Relaxed point defects in Al10Si2O19 (Pm)

Each is one defect in a periodic cell, named by the atoms that it adds and removes. Nearby atoms may have rearranged, and its site needn't be the most stable one. Unless it was free, the lattice is the bulk crystal's, which may come from another functional.

One interstitial Cl atom (Al40ClO76Si8, charge -1), loosely relaxed in r2SCAN:
125
Lattice="7.446 -5.7921 -0.0053 7.446 5.7921 -0.0053 -0.2034 0 16.0697" pbc="T T T"
Al 7.448 -2.915 0.01
Al 7.45 -0.011 0.036
Al 7.447 2.893 0.008
Al 4.429 -2.955 0.294
Al 4.385 -0.011 0.321
Al 4.428 2.936 0.293
O 7.374 -4.354 0.947
O 7.292 -1.468 0.939
O 7.287 1.446 0.936
O 7.374 4.331 0.947
Al 11.232 -0.008 0.955
O 12.766 -0.012 1.747
O 5.251 -2.929 1.791
O 5.214 -0.011 1.806
O 5.248 2.906 1.792
Al 6.256 -4.363 2.547
Cl 9.795 0.018 2.503
Al 6.255 4.339 2.546
Al 6.176 -1.467 2.574
Al 6.175 1.446 2.575
O 7.2 -2.893 3.309
O 14.68 -0.013 3.3
O 7.2 2.871 3.31
O 7.079 -0.011 3.366
O 12.574 -1.454 4.145
O 12.576 1.432 4.145
O 5.059 -1.479 4.155
O 5.057 1.455 4.155
Al 8.039 -2.909 4.813
Al 0.607 -0.012 4.823
Al 8.057 -0.012 4.785
Al 8.038 2.884 4.814
O 8.985 -4.352 5.116
Al 5.083 -2.92 5.118
Al 5.103 -0.012 5.094
Al 12.534 -0.011 5.105
Al 5.084 2.896 5.116
O 8.984 4.327 5.116
O 8.96 -1.465 5.154
O 8.958 1.441 5.157
O 6.659 -2.915 6.036
O 6.667 -0.013 6.029
O 14.113 -0.012 6.03
O 6.658 2.891 6.037
O 3.722 -2.918 6.223
O 3.732 -0.012 6.21
O 11.168 -0.012 6.208
O 3.723 2.894 6.222
Al 2.62 -1.46 6.663
Al 10.054 -1.458 6.673
Al 2.621 1.436 6.663
Al 10.053 1.434 6.674
O 9.036 -2.916 7.408
O 1.588 -0.011 7.39
O 9.043 -0.013 7.425
O 9.036 2.892 7.41
Al 7.313 -2.913 7.682
Al 7.315 -0.012 7.669
Al 14.759 -0.012 7.681
Al 7.313 2.889 7.682
O 6.828 -4.357 8.578
O 3.503 -1.455 8.558
O 6.828 -1.459 8.562
O 10.955 -1.463 8.552
O 3.503 1.433 8.558
O 6.828 1.435 8.561
O 10.955 1.44 8.552
O 6.828 4.334 8.577
Si 10.973 -2.91 9.411
Si 3.526 -0.011 9.421
Si 10.971 -0.011 9.406
Si 10.973 2.888 9.411
O 5.019 -2.899 10.085
O 5.018 -0.012 10.091
O 12.46 -0.011 10.083
O 5.019 2.876 10.085
Al 6.248 -4.354 10.334
Al 6.265 -1.457 10.306
Al 6.264 1.434 10.306
Al 6.248 4.331 10.334
O 9.873 -2.909 10.517
O 2.42 -0.011 10.522
O 9.862 -0.012 10.502
O 9.873 2.887 10.517
O 7.185 -2.902 10.98
O 7.185 -0.011 10.978
O 14.623 -0.011 10.985
O 7.185 2.88 10.979
Al 8.737 -2.905 11.806
Al 1.287 -0.011 11.815
Al 8.743 -0.011 11.801
Al 8.737 2.884 11.806
O 8.854 -4.354 12.762
O 8.854 -1.456 12.758
O 12.806 -1.482 12.772
O 8.855 1.435 12.757
O 12.805 1.461 12.774
O 8.854 4.332 12.762
O 5.406 -1.455 12.874
O 5.406 1.436 12.874
Si 4.984 -2.919 13.573
Si 4.988 -0.009 13.604
Si 12.463 -0.012 13.572
Si 4.982 2.9 13.573
O 10.83 -2.902 13.803
O 3.389 -0.011 13.797
O 10.851 -0.011 13.77
O 10.831 2.882 13.801
Al 2.19 -1.462 14.478
Al 9.666 -1.441 14.457
Al 2.19 1.44 14.478
Al 9.667 1.421 14.456
O 13.347 -0.011 14.878
O 8.625 -2.893 15.021
O 8.624 -0.01 15.038
O 8.626 2.871 15.021
O 5.64 -2.929 15.091
O 1.236 -0.011 15.082
O 5.63 -0.011 15.121
O 5.639 2.91 15.091
O 3.345 -1.485 16.01
O 10.741 -1.435 16.026
O 10.748 1.415 16.018
O 3.345 1.464 16.01
Al 14.653 -0.011 16.05

One interstitial Cl atom (Al40ClO76Si8, charge +1), relaxed in r2SCAN:
125
Lattice="7.446 -5.7921 -0.0053 7.446 5.7921 -0.0053 -0.2034 0 16.0697" pbc="T T T"
Al 7.405 -2.897 0.001
Al 7.411 0.013 0.002
Al 14.857 -0.015 -0.003
Al 7.42 2.895 0.017
Al 4.342 0.011 0.326
Al 11.788 -0.013 0.321
Al 4.37 2.895 0.324
Al 4.383 -2.897 0.393
O 7.263 -4.355 0.928
O 7.264 -1.439 0.928
O 7.321 1.449 0.946
O 7.32 4.341 0.946
O 5.206 0.034 1.801
O 12.652 -0.038 1.796
O 5.231 2.894 1.802
O 5.318 -2.897 1.86
Al 6.185 -4.45 2.513
Al 6.187 -1.345 2.513
Cl 9.128 -2.898 2.556
Al 6.227 1.47 2.565
Al 6.228 4.32 2.565
O 7.572 -2.895 3.308
O 7.234 0.005 3.263
O 14.68 -0.006 3.257
O 7.223 2.895 3.296
O 5.251 -1.475 4.139
O 12.588 -1.441 4.147
O 12.696 1.473 4.133
O 5.142 1.439 4.152
Al 0.652 -0.018 4.767
Al 8.099 0.016 4.762
Al 8.083 2.895 4.796
O 9.066 -4.405 5.107
Al 5.11 -2.897 5.125
Al 8.205 -2.896 5.117
O 9.067 -1.389 5.106
Al 5.165 -0.009 5.113
Al 12.609 0.007 5.108
O 9.035 1.455 5.078
Al 5.122 2.895 5.109
O 9.034 4.336 5.078
O 6.663 -2.898 6.04
O 6.738 -0.005 6.005
O 14.184 0.003 5.999
O 6.698 2.895 6.008
O 3.748 -2.896 6.188
O 3.793 -0.034 6.198
O 11.239 0.032 6.194
O 3.758 2.895 6.21
Al 10.088 1.456 6.649
Al 2.642 -1.457 6.654
Al 10.134 -1.411 6.651
Al 2.689 1.41 6.656
O 8.979 -2.897 7.199
O 1.642 -0.011 7.394
O 9.088 0.009 7.389
O 9.05 2.896 7.357
Al 7.297 -2.897 7.704
Al -0.082 -0.007 7.67
Al 7.365 0.005 7.665
Al 7.334 2.895 7.659
O 3.51 -1.456 8.534
O 10.933 -1.463 8.522
O 6.848 1.447 8.542
O 3.488 1.461 8.528
O 10.956 1.455 8.529
O 6.848 4.344 8.542
O 6.858 -4.358 8.56
O 6.858 -1.435 8.56
Si 10.981 -2.897 9.405
Si 3.514 -0.002 9.387
Si 10.96 0.001 9.382
Si 10.972 2.896 9.398
O 5.021 -2.897 10.067
O 5.009 0.008 10.056
O 12.454 -0.009 10.051
O 5.019 2.895 10.072
Al 6.251 -4.349 10.296
Al 6.251 -1.444 10.295
Al 6.264 1.447 10.28
Al 6.264 4.344 10.28
O 9.85 -2.897 10.479
O 2.406 0.001 10.486
O 9.852 -0.002 10.481
O 9.869 2.896 10.499
O 7.169 -2.897 10.968
O 7.162 0.001 10.975
O 14.608 -0.002 10.97
O 7.178 2.896 10.962
Al 8.726 -2.897 11.778
Al 1.28 -0.003 11.782
Al 8.726 0.002 11.777
Al 8.731 2.895 11.783
O 8.852 -4.346 12.736
O 8.852 -1.447 12.736
O 8.848 1.446 12.742
O 8.848 4.345 12.743
O 5.388 -1.451 12.917
O 12.827 -1.448 12.897
O 5.381 1.447 12.902
O 12.834 1.449 12.912
Si 4.952 -2.897 13.629
Si 4.959 0.001 13.618
Si 12.405 -0.002 13.613
Si 4.958 2.896 13.613
O 10.803 -2.896 13.813
O 3.359 -0.006 13.834
O 10.805 0.005 13.829
O 10.798 2.895 13.814
Al 9.598 -1.451 14.44
Al 2.152 1.449 14.446
Al 9.606 1.452 14.449
Al 2.16 -1.454 14.454
O 8.57 -2.897 15.007
O 1.141 -0.002 15.024
O 8.587 0 15.019
O 8.586 2.895 15.019
O 5.589 0.012 15.145
O 13.035 -0.013 15.14
O 5.596 2.896 15.14
O 5.58 -2.897 15.159
O 10.7 -1.461 16.03
O 3.254 1.459 16.035
O 3.28 -1.461 16.063
O 10.726 1.46 16.058

One interstitial Cl atom (Al40ClO76Si8, atomic moments summing to 0.9 μB), loosely relaxed in r2SCAN:
125
Lattice="7.446 -5.7921 -0.0053 7.446 5.7921 -0.0053 -0.2034 0 16.0697" pbc="T T T"
Al 7.432 -2.891 0.005
Al 7.439 0.022 0.001
Al 7.438 5.78 0
Al 4.393 -2.892 0.34
Al 4.424 0.046 0.288
Al 11.87 -0.037 0.283
O 7.325 -4.347 0.934
O 7.326 -1.436 0.935
O 7.321 1.47 0.941
Al 3.737 2.9 0.902
O 7.32 4.331 0.94
O 5.279 -2.891 1.809
O 5.256 0.024 1.787
O 12.701 -0.015 1.783
O 5.23 2.9 1.802
Al 6.217 -4.374 2.538
Al 6.217 -1.408 2.539
Cl 9.852 -2.902 2.609
Al 6.262 1.444 2.565
Al 6.261 4.357 2.565
O 7.228 -2.892 3.322
O 7.233 -0.007 3.297
O 14.679 0.016 3.291
O 7.221 2.901 3.295
O 12.586 -1.439 4.141
O 5.14 1.45 4.146
O 12.608 1.465 4.148
O 5.161 -1.454 4.153
Al 0.619 -0.003 4.816
Al 8.066 0.013 4.811
Al 8.065 2.901 4.806
Al 8.088 -2.891 4.868
O 8.989 -4.354 5.144
Al 5.104 -2.89 5.136
O 8.99 -1.429 5.143
Al 5.119 0.008 5.117
Al 12.565 0.003 5.112
O 9.008 1.456 5.096
Al 5.11 2.901 5.11
O 9.008 4.346 5.096
O 6.678 -2.891 6.035
O 6.686 0.01 6.029
O 14.132 -0.001 6.024
O 6.682 2.901 6.023
O 3.735 -2.891 6.21
O 3.744 -0.002 6.201
O 11.19 0.013 6.196
O 3.74 2.901 6.202
Al 2.623 -1.444 6.666
Al 10.082 -1.437 6.672
Al 2.636 1.447 6.678
Al 10.069 1.454 6.661
O 9.047 -2.891 7.383
O 1.604 -0.004 7.396
O 9.049 0.013 7.39
O 9.036 2.901 7.37
Al 7.331 -2.891 7.688
Al 7.33 0.011 7.684
Al 14.776 -0.002 7.679
Al 7.318 2.901 7.681
O 3.504 -1.447 8.549
O 10.956 -1.441 8.538
O 3.51 1.45 8.543
O 10.95 1.456 8.544
O 6.841 -4.341 8.56
O 6.841 -1.442 8.56
O 6.836 1.454 8.569
O 6.835 4.348 8.569
Si 10.978 -2.892 9.4
Si 3.53 0.001 9.41
Si 10.976 0.007 9.405
Si 10.975 2.901 9.411
O 5.022 -2.892 10.081
O 5.022 -0.002 10.076
O 12.467 0.011 10.071
O 5.018 2.9 10.079
Al 6.265 -4.34 10.303
Al 6.265 -1.444 10.304
Al 6.253 1.452 10.325
Al 6.253 4.348 10.325
O 9.861 -2.891 10.488
O 2.426 0.006 10.513
O 9.872 0.003 10.508
O 9.867 2.901 10.509
O 7.183 -2.892 10.974
O 7.183 0.001 10.977
O 14.629 0.007 10.972
O 7.178 2.9 10.987
Al 8.743 -2.892 11.789
Al 1.291 0.003 11.802
Al 8.737 0.006 11.797
Al 8.735 2.9 11.803
O 8.855 -4.338 12.75
O 8.855 -1.446 12.75
O 12.8 -1.422 12.783
O 5.354 1.43 12.788
O 8.861 1.452 12.758
O 8.861 4.349 12.758
O 5.405 -1.446 12.878
O 12.851 1.455 12.873
Si 4.985 -2.892 13.602
Si 4.98 0.016 13.572
Si 12.426 -0.008 13.567
Si 5.006 2.9 13.577
O 10.842 -2.891 13.786
O 3.384 0.006 13.823
O 10.83 0.002 13.818
O 10.835 2.9 13.799
Al 9.652 -1.452 14.439
Al 2.207 1.461 14.445
Al 2.196 -1.443 14.469
Al 9.642 1.452 14.464
O 5.872 2.901 14.9
O 8.625 -2.892 15.038
O 1.172 0.006 15.025
O 8.617 0.003 15.02
O 5.628 -2.891 15.125
O 5.635 0.024 15.096
O 13.08 -0.015 15.091
O 8.685 2.9 15.071
O 3.342 -1.426 16.028
O 10.713 -1.449 16.035
O 10.788 1.435 16.022
O 3.269 1.458 16.038
Al 7.215 2.9 16.022
